Relaxed surfaces of IrBa3O5 (P4/mmm)

Miller indices refer to the conventional cell with roughly a = 4.0 Å, c = 9.4 Å. A slab's termination, or an adsorbate's site, needn't be the most stable one. Unless it was free, the lattice is the bulk crystal's, which may come from another functional.

A (001) slab (3 Ba, 1 Ir and 5 O atoms), relaxed in RPBE with the first 4 atoms held:
9
Lattice="4.0689 0 0 0 4.0689 0 0 0 22.666" pbc="T T F"
Ba 0 0 6.715
O 2.034 2.034 6.806
O 0 0 9.323
Ba 2.034 2.034 9.453
Ir 0 0 11.443
O 2.034 0 11.483
O 0 2.034 11.483
Ba 2.034 2.034 13.389
O 0 0 13.507

A (001) slab with H added as an adsorbate (12 Ba, 1 H, 4 Ir and 20 O atoms), relaxed in RPBE with the first 16 atoms held:
37
Lattice="8.1377 0 0 0 8.1377 0 0 0 22.666" pbc="T T F"
Ba 0 0 6.715
Ba 4.069 0 6.715
Ba 0 4.069 6.715
Ba 4.069 4.069 6.715
O 2.034 2.034 6.806
O 6.103 2.034 6.806
O 2.034 6.103 6.806
O 6.103 6.103 6.806
O 0 0 9.323
O 4.069 0 9.323
O 0 4.069 9.323
O 4.069 4.069 9.323
Ba 2.034 2.034 9.453
Ba 6.103 2.034 9.453
Ba 2.034 6.103 9.453
Ba 6.103 6.103 9.453
Ir 4.068 4.082 11.422
Ir 4.069 8.136 11.449
Ir 8.136 8.133 11.392
O 2.032 0.362 11.519
O 4.395 2.039 11.471
O 2.032 3.73 11.468
Ir 8.137 4.06 11.459
O 6.104 4.412 11.499
O 0.361 6.097 11.522
O 3.718 6.111 11.492
O 6.104 7.775 11.51
O 7.772 2.023 11.562
Ba 2.171 2.111 13.397
Ba 5.987 2.17 13.409
Ba 2.076 6.024 13.442
Ba 6.022 6.073 13.437
O 4.078 0.019 13.52
O 0.008 4.044 13.527
O 4.064 4.06 13.536
O 0.01 7.933 13.693
H 8.111 0.602 14.23

A (001) slab with H added as an adsorbate (12 Ba, 1 H, 4 Ir and 20 O atoms), relaxed in RPBE with the first 16 atoms held:
37
Lattice="8.1377 0 0 0 8.1377 0 0 0 22.666" pbc="T T F"
Ba 0 0 6.715
Ba 4.069 0 6.715
Ba 0 4.069 6.715
Ba 4.069 4.069 6.715
O 2.034 2.034 6.806
O 6.103 2.034 6.806
O 2.034 6.103 6.806
O 6.103 6.103 6.806
O 0 0 9.323
O 4.069 0 9.323
O 0 4.069 9.323
O 4.069 4.069 9.323
Ba 2.034 2.034 9.453
Ba 6.103 2.034 9.453
Ba 2.034 6.103 9.453
Ba 6.103 6.103 9.453
Ir 0 0 11.306
O 4.069 2.033 11.436
O 2.033 4.069 11.436
O 6.105 4.069 11.436
O 4.069 6.105 11.436
Ir 4.069 0 11.477
Ir 0 4.069 11.477
Ir 4.069 4.069 11.461
O 2.003 0 11.707
O 6.135 0 11.707
O 0 2.003 11.707
O 0 6.135 11.707
O 4.069 0 13.547
Ba 2.061 2.061 13.465
Ba 6.076 2.061 13.465
O 0 4.069 13.547
O 4.069 4.069 13.535
Ba 2.061 6.076 13.465
Ba 6.076 6.076 13.465
O 0 0 14.51
H 0 0 15.482

A (001) slab with H added as an adsorbate (12 Ba, 1 H, 4 Ir and 20 O atoms), relaxed in RPBE with the first 20 atoms held:
37
Lattice="8.1377 0 0 0 8.1377 0 0 0 22.666" pbc="T T F"
O 0 0 6.681
O 4.069 0 6.681
O 0 4.069 6.681
O 4.069 4.069 6.681
Ba 2.034 2.034 6.813
Ba 6.103 2.034 6.813
Ba 2.034 6.103 6.813
Ba 6.103 6.103 6.813
Ir 0 0 8.746
O 2.034 0 8.746
Ir 4.069 0 8.746
O 6.103 0 8.746
O 0 2.034 8.746
O 4.069 2.034 8.746
Ir 0 4.069 8.746
O 2.034 4.069 8.746
Ir 4.069 4.069 8.746
O 6.103 4.069 8.746
O 0 6.103 8.746
O 4.069 6.103 8.746
Ba 2.034 2.034 10.609
Ba 6.103 6.103 10.608
Ba 6.1 2.031 10.676
Ba 2.031 6.1 10.676
O 4.052 0.007 10.943
O 0.007 4.052 10.943
O 0.013 0.013 10.954
O 4.061 4.061 10.954
O 5.946 1.867 13.416
Ba 4.177 4.177 13.423
Ba 8.112 4.22 13.437
O 1.867 5.946 13.416
O 6.088 6.088 13.412
Ba 8.037 8.037 13.429
Ba 4.22 8.112 13.437
O 1.989 1.989 13.8
H 2.025 2.025 14.771

A (001) slab (12 Ba, 4 Ir and 20 O atoms), relaxed in RPBE with the first 20 atoms held:
36
Lattice="8.1377 0 0 0 8.1377 0 0 0 22.666" pbc="T T F"
O 0 0 6.681
O 4.069 0 6.681
O 0 4.069 6.681
O 4.069 4.069 6.681
Ba 2.034 2.034 6.813
Ba 6.103 2.034 6.813
Ba 2.034 6.103 6.813
Ba 6.103 6.103 6.813
Ir 0 0 8.746
O 2.034 0 8.746
Ir 4.069 0 8.746
O 6.103 0 8.746
O 0 2.034 8.746
O 4.069 2.034 8.746
Ir 0 4.069 8.746
O 2.034 4.069 8.746
Ir 4.069 4.069 8.746
O 6.103 4.069 8.746
O 0 6.103 8.746
O 4.069 6.103 8.746
Ba 2.031 2.031 10.728
Ba 6.098 2.029 10.727
Ba 2.029 6.098 10.727
Ba 6.099 6.099 10.728
O 4.067 4.067 10.879
O 8.135 4.068 10.879
O 4.068 8.135 10.879
O 8.137 8.137 10.88
O 1.883 1.883 13.375
O 5.945 1.872 13.375
O 1.872 5.945 13.375
O 5.94 5.94 13.376
Ba 0.065 0.065 13.477
Ba 4.132 0.052 13.48
Ba 0.052 4.132 13.48
Ba 4.121 4.121 13.476

A (001) slab with S added as an adsorbate (12 Ba, 4 Ir, 20 O and 1 S atoms), relaxed in RPBE with the first 20 atoms held:
37
Lattice="8.1377 0 0 0 8.1377 0 0 0 22.666" pbc="T T F"
O 0 0 6.681
O 4.069 0 6.681
O 0 4.069 6.681
O 4.069 4.069 6.681
Ba 2.034 2.034 6.813
Ba 6.103 2.034 6.813
Ba 2.034 6.103 6.813
Ba 6.103 6.103 6.813
Ir 0 0 8.746
O 2.034 0 8.746
Ir 4.069 0 8.746
O 6.103 0 8.746
O 0 2.034 8.746
O 4.069 2.034 8.746
Ir 0 4.069 8.746
O 2.034 4.069 8.746
Ir 4.069 4.069 8.746
O 6.103 4.069 8.746
O 0 6.103 8.746
O 4.069 6.103 8.746
Ba 2.034 2.034 10.67
Ba 6.103 2.034 10.745
Ba 2.034 6.103 10.745
Ba 6.103 6.103 10.704
O 0 0 10.88
O 4.068 0 10.88
O 0 4.068 10.88
O 4.068 4.068 10.88
O 2.034 2.034 13.278
O 6.103 2.034 13.348
O 2.034 6.103 13.348
O 6.103 6.103 13.425
Ba 4.122 4.122 13.548
Ba 8.084 4.122 13.548
Ba 4.122 8.084 13.548
Ba 8.084 8.084 13.548
S 2.034 2.034 15.022

A (001) slab with S added as an adsorbate (12 Ba, 4 Ir, 20 O and 1 S atoms), relaxed in RPBE with the first 16 atoms held:
37
Lattice="8.1377 0 0 0 8.1377 0 0 0 22.666" pbc="T T F"
Ba 0 0 6.715
Ba 4.069 0 6.715
Ba 0 4.069 6.715
Ba 4.069 4.069 6.715
O 2.034 2.034 6.806
O 6.103 2.034 6.806
O 2.034 6.103 6.806
O 6.103 6.103 6.806
O 0 0 9.323
O 4.069 0 9.323
O 0 4.069 9.323
O 4.069 4.069 9.323
Ba 2.034 2.034 9.453
Ba 6.103 2.034 9.453
Ba 2.034 6.103 9.453
Ba 6.103 6.103 9.453
Ir 0.007 4.059 11.391
O 6.108 4.426 11.443
O 3.732 6.096 11.446
Ir 4.075 8.132 11.444
O 2.04 0.36 11.485
O 4.424 2.03 11.487
O 7.772 2.02 11.451
O 2.04 3.71 11.522
Ir 4.078 4.063 11.453
O 6.112 7.775 11.502
Ir 0.008 8.137 11.456
O 0.361 6.093 11.565
O 0.01 0.028 13.474
Ba 6.05 1.882 13.523
Ba 2.049 2.047 13.527
O 7.919 3.75 13.54
O 4.1 4.075 13.465
Ba 6.129 6.052 13.503
Ba 2.139 6.23 13.514
O 4.066 8.115 13.509
S 0.214 4.317 15.149

A (001) slab (12 Ba, 4 Ir and 20 O atoms), relaxed in RPBE with the first 20 atoms held:
36
Lattice="8.1377 0 0 0 8.1377 0 0 0 22.666" pbc="T T F"
O 0 0 6.681
O 4.069 0 6.681
O 0 4.069 6.681
O 4.069 4.069 6.681
Ba 2.034 2.034 6.813
Ba 6.103 2.034 6.813
Ba 2.034 6.103 6.813
Ba 6.103 6.103 6.813
Ir 0 0 8.746
O 2.034 0 8.746
Ir 4.069 0 8.746
O 6.103 0 8.746
O 0 2.034 8.746
O 4.069 2.034 8.746
Ir 0 4.069 8.746
O 2.034 4.069 8.746
Ir 4.069 4.069 8.746
O 6.103 4.069 8.746
O 0 6.103 8.746
O 4.069 6.103 8.746
Ba 2.034 2.034 10.729
Ba 6.103 2.034 10.727
Ba 2.034 6.103 10.727
Ba 6.103 6.103 10.724
O 0 0 10.883
O 4.069 0 10.883
O 0 4.069 10.883
O 4.069 4.069 10.883
O 2.034 2.034 13.362
O 6.103 2.034 13.36
O 2.034 6.103 13.36
O 6.103 6.103 13.361
Ba 0 0 13.467
Ba 4.069 0 13.467
Ba 0 4.069 13.467
Ba 4.069 4.069 13.467

A (001) slab with S added as an adsorbate (12 Ba, 4 Ir, 20 O and 1 S atoms), relaxed in RPBE with the first 20 atoms held:
37
Lattice="8.1377 0 0 0 8.1377 0 0 0 22.666" pbc="T T F"
O 0 0 6.681
O 4.069 0 6.681
O 0 4.069 6.681
O 4.069 4.069 6.681
Ba 2.034 2.034 6.813
Ba 6.103 2.034 6.813
Ba 2.034 6.103 6.813
Ba 6.103 6.103 6.813
Ir 0 0 8.746
O 2.034 0 8.746
Ir 4.069 0 8.746
O 6.103 0 8.746
O 0 2.034 8.746
O 4.069 2.034 8.746
Ir 0 4.069 8.746
O 2.034 4.069 8.746
Ir 4.069 4.069 8.746
O 6.103 4.069 8.746
O 0 6.103 8.746
O 4.069 6.103 8.746
Ba 2.033 2.036 10.719
Ba 6.101 2.042 10.732
Ba 2.037 6.115 10.739
Ba 6.105 6.104 10.674
O 4.078 0.001 10.875
O 0.002 4.07 10.879
O 4.062 4.073 10.879
O 8.131 8.136 10.877
O 6.08 2.36 13.342
O 6.11 6.141 13.292
O 2.055 6.464 13.344
O 2.027 2.065 13.426
Ba 4.074 3.946 13.552
Ba 8.091 3.921 13.556
Ba 0.139 8.106 13.558
Ba 3.97 8.129 13.558
S 6.107 6.124 15.036

A (001) slab with H added as an adsorbate (12 Ba, 1 H, 4 Ir and 20 O atoms), relaxed in RPBE with the first 20 atoms held:
37
Lattice="8.1377 0 0 0 8.1377 0 0 0 22.666" pbc="T T F"
O 0 0 6.681
O 4.069 0 6.681
O 0 4.069 6.681
O 4.069 4.069 6.681
Ba 2.034 2.034 6.813
Ba 6.103 2.034 6.813
Ba 2.034 6.103 6.813
Ba 6.103 6.103 6.813
Ir 0 0 8.746
O 2.034 0 8.746
Ir 4.069 0 8.746
O 6.103 0 8.746
O 0 2.034 8.746
O 4.069 2.034 8.746
Ir 0 4.069 8.746
O 2.034 4.069 8.746
Ir 4.069 4.069 8.746
O 6.103 4.069 8.746
O 0 6.103 8.746
O 4.069 6.103 8.746
Ba 2.035 2.035 10.611
Ba 6.101 6.104 10.61
Ba 6.108 2.042 10.672
Ba 2.031 6.113 10.67
O 0.001 0.015 10.943
O 4.063 0.013 10.948
O 0.022 4.063 10.945
O 4.052 4.058 10.949
O 6.133 2.356 13.419
Ba 4.251 4.082 13.441
Ba 8.014 4.124 13.437
O 6.097 6.12 13.415
O 2.006 6.443 13.418
Ba 4.078 7.956 13.43
Ba 8.074 7.997 13.429
O 2.055 2.109 13.805
H 2.036 2.036 14.775

A (001) slab (12 Ba, 4 Ir and 20 O atoms), relaxed in RPBE with the first 20 atoms held:
36
Lattice="8.1377 0 0 0 8.1377 0 0 0 22.666" pbc="T T F"
O 0 0 6.681
O 4.069 0 6.681
O 0 4.069 6.681
O 4.069 4.069 6.681
Ba 2.034 2.034 6.813
Ba 6.103 2.034 6.813
Ba 2.034 6.103 6.813
Ba 6.103 6.103 6.813
Ir 0 0 8.746
O 2.034 0 8.746
Ir 4.069 0 8.746
O 6.103 0 8.746
O 0 2.034 8.746
O 4.069 2.034 8.746
Ir 0 4.069 8.746
O 2.034 4.069 8.746
Ir 4.069 4.069 8.746
O 6.103 4.069 8.746
O 0 6.103 8.746
O 4.069 6.103 8.746
Ba 2.061 2.043 10.728
Ba 6.129 2.043 10.728
Ba 2.009 6.112 10.728
Ba 6.077 6.112 10.728
O 4.05 0.002 10.877
O 8.12 0.001 10.878
O 0.018 4.07 10.878
O 4.088 4.071 10.878
O 2.21 2.305 13.382
O 6.278 2.312 13.385
O 1.862 6.38 13.385
O 5.931 6.374 13.385
Ba 0.21 3.96 13.492
Ba 4.281 3.968 13.493
Ba 3.856 8.037 13.493
Ba 7.927 8.029 13.492
